Relaxed crystal structures

Rb2Te2 (Cmmm), relaxed in r2SCAN+rVV10:
{"group": "Cmmm", "cell": {"a": 6.998, "b": 9.444, "c": 4.73}, "sites": [["Rb", "4j", 0, 0.2688, 0.5], ["Te", "4g", 0.2003, 0, 0]]}

Rb2Te2 (P2/m), relaxed in r2SCAN+rVV10:
{"group": "P2/m", "cell": {"a": 5.8, "b": 4.812, "c": 16.749, "beta": 95.94}, "sites": [["Rb", "2m", 0.3591, 0, 0.0892], ["Rb", "2m", 0.8998, 0, 0.2421], ["Rb", "2m", 0.2738, 0, 0.4216], ["Te", "2n", 0.8779, 0.5, 0.0689], ["Te", "2n", 0.4305, 0.5, 0.2622], ["Te", "2n", 0.7565, 0.5, 0.3994]]}

Rb5Te3 (I4/m), relaxed in r2SCAN+rVV10:
{"group": "I4/m", "cell": {"a": 14.203, "c": 6.621}, "sites": [["Rb", "8h", 0.2256, 0.909, 0], ["Rb", "8h", 0.7182, 0.5879, 0], ["Rb", "4d", 0, 0.5, 0.25], ["Te", "8h", 0.344, 0.1565, 0], ["Te", "4e", 0, 0, 0.2123]]}

Rb2Te2 (I4/mmm), relaxed in r2SCAN+rVV10:
{"group": "I4/mmm", "cell": {"a": 6.749, "c": 6.961}, "sites": [["Rb", "4c", 0, 0.5, 0], ["Te", "4e", 0, 0, 0.2027]]}

Rb2Te2 (P4/mbm), relaxed in r2SCAN+rVV10:
{"group": "P4/mbm", "cell": {"a": 11.261, "c": 4.896}, "sites": [["Rb", "2a", 0, 0, 0], ["Rb", "2d", 0, 0.5, 0], ["Rb", "4g", 0.2892, 0.7892, 0], ["Te", "8j", 0.2381, 0.5586, 0.5]]}

Rb2Te2 (Pmma), relaxed in r2SCAN+rVV10:
{"group": "Pmma", "cell": {"a": 10.482, "b": 4.956, "c": 5.772}, "sites": [["Rb", "2a", 0, 0, 0], ["Rb", "2e", 0.25, 0, 0.3826], ["Te", "2d", 0, 0.5, 0.5], ["Te", "2f", 0.25, 0.5, 0.8163]]}
